Relaxed point defects in RuMg2H6 (Fm-3m)

Each is one defect in a periodic cell, named by the atoms that it adds and removes. Nearby atoms may have rearranged, and its site needn't be the most stable one. Unless it was free, the lattice is the bulk crystal's, which may come from another functional.

Sc in place of one Mg atom (H78Mg25Ru13Sc, charge -1), loosely relaxed in r2SCAN:
117
Lattice="9.9093 -3.3031 0 0 -9.9093 -3.3031 -3.3031 0 -9.9093" pbc="T T T"
Mg 4.923 -11.57 -11.559
H 6.668 -9.965 -11.6
H -0.01 -9.898 -11.597
Sc -1.655 -8.286 -11.564
Mg 1.662 -8.262 -11.564
Mg 4.945 -8.254 -11.564
H 3.226 -9.853 -11.526
H -0.087 -6.597 -11.526
H 3.312 -11.544 -9.972
H -1.71 -9.888 -9.993
H -0.013 -8.215 -9.978
H 1.616 -6.59 -9.985
H 3.324 -4.936 -9.981
H -1.682 -3.278 -9.977
H 4.93 -3.308 -10.015
H 0.009 -1.62 -9.972
H 6.61 -11.612 -9.929
Ru -0.006 -9.909 -9.894
H 4.938 -9.877 -9.939
Ru 6.61 -9.91 -9.912
H 6.624 -8.24 -9.921
H -1.608 -6.647 -9.908
Ru 3.292 -6.609 -9.91
H 6.574 -4.973 -9.867
Ru -0.009 -3.3 -9.907
H 1.661 -9.929 -9.825
H 3.266 -8.283 -9.838
H 4.962 -6.631 -9.838
H -0.036 -4.975 -9.842
H 1.666 -3.32 -9.843
Mg 4.957 -11.576 -8.256
H 3.376 -9.989 -8.288
Mg 1.642 -8.261 -8.257
Mg 4.952 -8.268 -8.256
H 0.054 -6.664 -8.283
H 6.657 -6.661 -8.286
Mg 1.645 -4.955 -8.26
Mg 4.943 -4.957 -8.258
H 3.384 -3.372 -8.291
Mg -1.66 -1.668 -8.259
Mg 1.638 -1.646 -8.259
H -0.086 -9.859 -8.211
H 6.577 -9.904 -8.229
Mg -1.662 -8.267 -8.217
H 3.221 -6.536 -8.235
Mg -1.657 -4.961 -8.248
H -0.062 -3.224 -8.233
H 6.573 -3.21 -8.226
H 6.608 -11.537 -6.658
H 1.63 -9.899 -6.703
H 8.227 -9.886 -6.665
H 3.32 -8.24 -6.691
H 4.925 -6.589 -6.675
H 0.018 -4.924 -6.667
H 6.621 -4.928 -6.66
H 1.631 -3.292 -6.689
Ru 3.306 -9.911 -6.614
H 6.577 -8.282 -6.56
Ru -0.006 -6.6 -6.605
Ru 6.597 -6.607 -6.611
Ru 3.3 -3.308 -6.612
H 4.978 -9.926 -6.53
H -0.029 -8.272 -6.538
H 1.666 -6.619 -6.534
H 3.28 -4.983 -6.546
H -1.638 -3.321 -6.538
H 4.983 -3.31 -6.534
H -0.005 -1.669 -6.542
Mg 8.248 -11.558 -4.953
H 0.099 -9.963 -4.994
H 6.661 -9.958 -4.973
Mg 1.654 -8.268 -4.987
Mg 4.944 -8.266 -4.96
Mg 8.253 -8.258 -4.95
H 3.334 -6.687 -4.988
Mg 1.645 -4.957 -4.961
Mg 4.95 -4.946 -4.963
H 0.061 -3.35 -4.982
H 6.658 -3.354 -4.989
Mg 1.647 -1.651 -4.952
Mg 4.943 -11.551 -4.95
H 3.228 -9.837 -4.924
H -0.069 -6.542 -4.921
H 6.54 -6.544 -4.932
Mg 8.245 -4.945 -4.949
H 3.234 -3.251 -4.933
H 4.914 -9.892 -3.363
H 6.612 -8.229 -3.361
H 8.229 -6.589 -3.376
H 3.321 -4.938 -3.374
H 4.923 -3.301 -3.377
H 0.012 -1.632 -3.351
Ru 6.594 -9.903 -3.296
H 0.021 -8.218 -3.343
H 1.598 -6.608 -3.319
Ru 3.294 -6.607 -3.304
H 4.96 -6.61 -3.265
H -0.028 -4.983 -3.255
Ru -0.009 -3.306 -3.303
Ru 6.596 -3.303 -3.297
H 6.585 -11.577 -3.241
H 1.699 -9.889 -3.186
H 8.271 -9.917 -3.225
H 3.251 -8.315 -3.214
H 6.579 -4.976 -3.239
H 1.666 -3.321 -3.239
H 8.271 -3.312 -3.221
H 3.285 -1.677 -3.229
H 6.659 -6.674 -1.679
Mg 1.646 -4.925 -1.655
Mg 4.953 -4.945 -1.653
Mg 8.252 -4.947 -1.657
H 3.354 -3.372 -1.676
Mg 1.651 -1.639 -1.663
H -0.077 -3.263 -1.626
H 6.53 -3.237 -1.623
Ru 9.899 -3.302 -0.01

Sc in place of one Mg atom (H78Mg25Ru13Sc, charge -3), relaxed in r2SCAN:
117
Lattice="9.9093 -3.3031 0 0 -9.9093 -3.3031 -3.3031 0 -9.9093" pbc="T T T"
H -1.632 -10.018 -13.049
H 0.077 -9.989 -11.576
H 6.745 -9.962 -11.591
Mg 4.938 -11.568 -11.55
H 3.151 -9.795 -11.548
Sc -1.667 -8.256 -11.518
Mg 1.652 -8.252 -11.544
Mg 4.944 -8.269 -11.548
H -0.169 -6.568 -11.522
H -1.694 -9.797 -10.055
H 1.599 -6.498 -10.071
H -1.672 -3.136 -10.084
H 3.436 -11.543 -10.019
H 4.893 -9.794 -10.041
H 0.06 -8.229 -10
H 3.427 -4.938 -10.021
H 4.914 -3.159 -10.03
H 0.157 -1.636 -10.013
H 6.517 -11.591 -9.898
Ru 0.027 -9.939 -9.883
Ru 6.569 -9.879 -9.894
H 6.695 -8.206 -9.919
H -1.625 -6.761 -9.859
Ru 3.29 -6.605 -9.904
Ru -0.012 -3.304 -9.916
H 1.704 -9.996 -9.771
H 3.158 -8.273 -9.785
H -0.173 -4.978 -9.821
H 6.431 -4.973 -9.829
H 4.95 -6.718 -9.728
H 1.653 -3.48 -9.749
Mg 4.968 -11.561 -8.286
H 3.436 -10.048 -8.266
Mg -1.654 -8.253 -8.255
Mg 1.625 -8.266 -8.277
Mg 4.954 -8.269 -8.258
H 0.12 -6.708 -8.301
H 6.759 -6.684 -8.272
Mg -1.675 -4.965 -8.263
Mg 1.634 -4.971 -8.265
Mg 4.947 -4.947 -8.263
H 3.472 -3.412 -8.286
H -0.138 -9.837 -8.202
H 6.469 -9.848 -8.21
H 3.128 -6.488 -8.234
H -0.17 -3.172 -8.247
H 6.56 -3.152 -8.216
Mg -1.662 -1.643 -8.238
Mg 1.629 -1.641 -8.247
H 8.231 -9.784 -6.776
H 4.934 -6.449 -6.766
H 1.638 -3.192 -6.795
H 6.738 -11.539 -6.714
H 1.635 -9.767 -6.743
H 3.448 -8.252 -6.72
H 0.12 -4.929 -6.713
H 6.736 -4.917 -6.691
Ru 3.299 -9.916 -6.597
Ru -0.009 -6.6 -6.614
Ru 6.604 -6.595 -6.605
Ru 3.299 -3.304 -6.621
H -0.141 -8.266 -6.507
H 6.453 -8.262 -6.513
H 1.663 -6.723 -6.463
H 3.16 -4.972 -6.521
H 4.989 -3.411 -6.461
H -0.075 -1.702 -6.482
H 4.968 -10.053 -6.442
H -1.642 -3.427 -6.43
Mg 4.95 -11.554 -4.953
H 0.119 -10.016 -4.999
H 6.754 -10.019 -4.984
Mg 1.653 -8.255 -4.964
H 3.431 -6.701 -5.005
Mg 1.667 -4.973 -4.956
Mg 4.957 -4.946 -4.965
Mg 8.255 -4.939 -4.959
H 0.183 -3.427 -4.966
H 6.732 -3.391 -4.992
Mg 1.652 -1.648 -4.963
Mg 8.252 -11.563 -4.948
H 3.164 -9.788 -4.917
Mg 8.259 -8.258 -4.946
Mg 4.936 -8.246 -4.944
H -0.146 -6.498 -4.935
H 6.451 -6.488 -4.928
H 3.14 -3.194 -4.944
H 4.924 -9.746 -3.456
H 8.239 -6.45 -3.486
H 4.933 -3.175 -3.473
H 0.13 -8.222 -3.396
H 6.764 -8.243 -3.408
H 1.62 -6.532 -3.409
H 3.431 -4.935 -3.425
H 0.177 -1.656 -3.375
Ru 6.598 -9.908 -3.308
Ru 3.306 -6.604 -3.326
Ru -0.006 -3.319 -3.297
Ru 6.601 -3.297 -3.302
H 6.409 -11.57 -3.202
H 8.267 -10.077 -3.161
H 3.201 -8.305 -3.227
H -0.179 -4.986 -3.225
H 6.47 -4.968 -3.2
H 8.271 -3.429 -3.156
H 3.151 -1.675 -3.175
H 4.986 -6.718 -3.138
H 1.655 -3.483 -3.116
H 6.74 -6.725 -1.668
Mg 4.941 -4.978 -1.668
Mg 8.252 -4.949 -1.651
H 3.452 -3.431 -1.675
Mg 1.636 -1.636 -1.659
H 9.715 -6.539 -1.63
Mg 1.648 -4.967 -1.63
H 6.453 -3.192 -1.633
Ru 9.894 -3.305 -0.018

Sc in place of one Mg atom (H78Mg25Ru13Sc, charge -2, atomic moments summing to 2 μB), loosely relaxed in r2SCAN:
117
Lattice="9.9093 -3.3031 0 0 -9.9093 -3.3031 -3.3031 0 -9.9093" pbc="T T T"
Mg 4.945 -11.564 -11.565
H 6.667 -9.97 -11.606
H -0.005 -9.899 -11.594
Mg 1.642 -8.255 -11.557
Mg 4.954 -8.266 -11.558
Sc -1.663 -8.242 -11.559
H 3.228 -9.852 -11.541
H -0.086 -6.613 -11.516
H 3.336 -11.54 -9.974
H 4.903 -9.873 -9.954
H -1.7 -9.842 -9.997
H -0.039 -8.228 -9.985
H 1.605 -6.576 -9.984
H 3.331 -4.934 -9.975
H -1.673 -3.266 -9.981
H 4.905 -3.279 -9.986
H 6.616 -11.591 -9.934
Ru 0.015 -9.938 -9.883
Ru 6.576 -9.882 -9.892
H 6.64 -8.211 -9.948
H -1.617 -6.684 -9.905
Ru 3.289 -6.605 -9.907
H -0.043 -4.985 -9.867
H 6.579 -5.001 -9.853
Ru 0.001 -3.304 -9.909
H 0.027 -1.623 -9.947
H 1.686 -9.934 -9.838
H 3.242 -8.279 -9.844
H 4.962 -6.639 -9.833
H 1.676 -3.337 -9.836
Mg 4.956 -11.558 -8.27
H 3.365 -9.985 -8.27
Mg -1.654 -8.261 -8.256
Mg 1.636 -8.267 -8.263
Mg 4.951 -8.262 -8.259
H 0.054 -6.67 -8.29
H 6.668 -6.653 -8.277
Mg -1.662 -4.965 -8.265
Mg 1.64 -4.961 -8.264
Mg 4.96 -4.952 -8.265
H 3.379 -3.366 -8.284
Mg -1.66 -1.649 -8.256
Mg 1.632 -1.644 -8.251
H -0.049 -9.878 -8.208
H 6.545 -9.867 -8.22
H 3.226 -6.545 -8.233
H -0.073 -3.269 -8.235
H 6.587 -3.21 -8.219
H 6.626 -11.534 -6.669
H 1.626 -9.883 -6.673
H 8.227 -9.888 -6.684
H 3.331 -8.235 -6.677
H 4.924 -6.569 -6.681
H 0.026 -4.935 -6.667
H 6.64 -4.926 -6.657
H 1.627 -3.283 -6.694
Ru 3.3 -9.908 -6.597
H 6.561 -8.28 -6.551
Ru -0.004 -6.608 -6.608
Ru 6.599 -6.608 -6.603
H 3.267 -4.977 -6.554
Ru 3.297 -3.306 -6.612
H -0.04 -1.703 -6.563
H 4.978 -9.931 -6.516
H -0.04 -8.282 -6.541
H 1.671 -6.637 -6.534
H -1.636 -3.351 -6.532
H 4.984 -3.327 -6.536
Mg 4.947 -11.551 -4.951
H 0.038 -9.968 -5.001
H 6.67 -9.968 -4.982
Mg 1.639 -8.257 -4.951
Mg 8.258 -8.267 -4.95
H 3.361 -6.647 -4.995
Mg 8.254 -4.954 -4.965
Mg 4.949 -4.949 -4.956
H 0.07 -3.37 -4.982
H 6.663 -3.35 -4.991
Mg 1.64 -1.647 -4.96
Mg 8.259 -11.569 -4.946
H 3.23 -9.833 -4.919
Mg 4.945 -8.248 -4.948
H -0.061 -6.56 -4.923
H 6.537 -6.545 -4.929
Mg 1.652 -4.967 -4.947
H 3.223 -3.234 -4.935
H 4.917 -9.869 -3.371
H 6.643 -8.236 -3.358
H 8.226 -6.584 -3.387
H 3.317 -4.911 -3.353
H 4.918 -3.265 -3.388
H 0.023 -1.637 -3.351
Ru 6.598 -9.91 -3.307
H 0.076 -8.221 -3.298
H 1.604 -6.641 -3.318
Ru 3.319 -6.581 -3.325
H 4.993 -6.627 -3.25
H -0.035 -4.99 -3.263
H 6.571 -4.973 -3.252
Ru -0.007 -3.31 -3.308
Ru 6.594 -3.3 -3.308
H 6.554 -11.583 -3.244
H 8.281 -9.95 -3.231
H 1.686 -9.88 -3.198
H 3.231 -8.292 -3.211
H 1.666 -3.325 -3.226
H 8.269 -3.328 -3.236
H 3.265 -1.672 -3.226
H 6.661 -6.672 -1.673
Mg 4.941 -4.962 -1.66
Mg 1.648 -4.945 -1.651
H 3.364 -3.347 -1.673
Mg 8.255 -4.947 -1.649
H -0.084 -3.252 -1.635
H 6.524 -3.246 -1.635
Mg 1.636 -1.641 -1.644
Ru 9.882 -3.328 -0.024

Sc in place of one Mg atom (H78Mg25Ru13Sc, atomic moments summing to 0.7 μB), loosely relaxed in r2SCAN:
117
Lattice="9.9093 -3.3031 0 0 -9.9093 -3.3031 -3.3031 0 -9.9093" pbc="T T T"
Mg 4.919 -11.571 -11.57
H 6.66 -9.958 -11.612
H -0.022 -9.888 -11.612
Sc -1.648 -8.28 -11.574
Mg 1.688 -8.263 -11.574
Mg 4.957 -8.256 -11.578
H 3.279 -9.906 -11.541
H -0.038 -6.637 -11.532
H -1.699 -9.886 -9.977
H -0.008 -8.219 -9.968
H 6.633 -11.616 -9.948
H 3.311 -11.546 -9.928
Ru -0.002 -9.908 -9.92
H 1.666 -9.936 -9.881
H 4.95 -9.904 -9.931
Ru 6.62 -9.92 -9.927
H 3.31 -8.289 -9.907
H 6.61 -8.252 -9.918
H -1.601 -6.643 -9.936
H 1.63 -6.617 -9.935
Ru 3.305 -6.615 -9.922
H 4.977 -6.608 -9.91
H -0.004 -4.983 -9.919
H 6.601 -4.971 -9.93
H 3.306 -4.94 -9.935
H -1.675 -3.305 -9.93
Ru -0.001 -3.31 -9.918
H 1.673 -3.309 -9.91
H 4.942 -3.318 -9.932
H -0.001 -1.632 -9.922
Mg 4.956 -11.579 -8.26
H 3.322 -9.928 -8.298
Mg 1.657 -8.263 -8.268
Mg 4.956 -8.266 -8.265
H 0.011 -6.616 -8.295
H 6.611 -6.62 -8.294
Mg -1.644 -4.967 -8.258
Mg 1.654 -4.962 -8.27
Mg 4.947 -4.968 -8.264
H 3.311 -3.325 -8.296
Mg -1.653 -1.691 -8.266
Mg 1.65 -1.661 -8.274
H -0.035 -9.895 -8.241
H 6.602 -9.92 -8.249
Mg -1.652 -8.272 -8.224
H 3.296 -6.6 -8.247
H -0.001 -3.3 -8.243
H 6.645 -3.272 -8.23
H 6.609 -11.545 -6.626
H 1.633 -9.912 -6.648
Ru 3.309 -9.914 -6.623
H 4.983 -9.922 -6.602
H 8.237 -9.906 -6.626
H -0.005 -8.283 -6.617
H 6.599 -8.288 -6.612
H 3.315 -8.241 -6.636
Ru 0.003 -6.609 -6.619
H 1.676 -6.615 -6.608
H 4.933 -6.605 -6.628
Ru 6.607 -6.613 -6.619
H 3.295 -4.986 -6.606
H 0.011 -4.935 -6.615
H 6.619 -4.937 -6.622
H -1.628 -3.319 -6.6
H 1.634 -3.3 -6.627
Ru 3.307 -3.311 -6.62
H 4.985 -3.314 -6.613
H -0.003 -1.668 -6.593
Mg 4.953 -11.561 -4.963
Mg 8.255 -11.562 -4.966
H 0.013 -9.9 -4.99
H 6.63 -9.923 -4.984
Mg 1.655 -8.264 -5.006
Mg 4.957 -8.271 -4.974
Mg 8.263 -8.264 -4.963
H 3.298 -6.631 -4.987
Mg 1.649 -4.957 -4.976
Mg 4.96 -4.954 -4.972
Mg 8.253 -4.962 -4.954
H 0.012 -3.304 -4.989
H 6.618 -3.324 -4.992
Mg 1.656 -1.657 -4.963
H 3.292 -9.899 -4.942
H -0.005 -6.613 -4.938
H 6.596 -6.601 -4.942
H 3.307 -3.305 -4.943
H 6.605 -11.586 -3.303
Ru 0.004 -9.909 -3.312
H 1.702 -9.885 -3.278
H 4.93 -9.909 -3.335
Ru 6.608 -9.912 -3.309
H 8.283 -9.916 -3.281
H 3.277 -8.312 -3.27
H 0.025 -8.217 -3.279
H 6.61 -8.238 -3.326
H 1.604 -6.635 -3.291
Ru 3.294 -6.614 -3.308
H 4.964 -6.606 -3.312
H 8.239 -6.604 -3.327
H -0.001 -4.985 -3.316
H 6.596 -4.984 -3.297
H 3.31 -4.947 -3.332
Ru 0.003 -3.31 -3.313
H 1.678 -3.311 -3.307
H 4.933 -3.312 -3.324
Ru 6.607 -3.312 -3.308
H 8.281 -3.317 -3.29
H 3.302 -1.68 -3.305
H 0.01 -1.634 -3.312
H 6.614 -6.622 -1.689
Mg 4.964 -4.95 -1.658
Mg 8.26 -4.955 -1.666
Mg 1.655 -4.92 -1.666
H 3.311 -3.312 -1.685
Mg 1.659 -1.647 -1.671
H -0.008 -3.31 -1.638
H 6.603 -3.293 -1.633
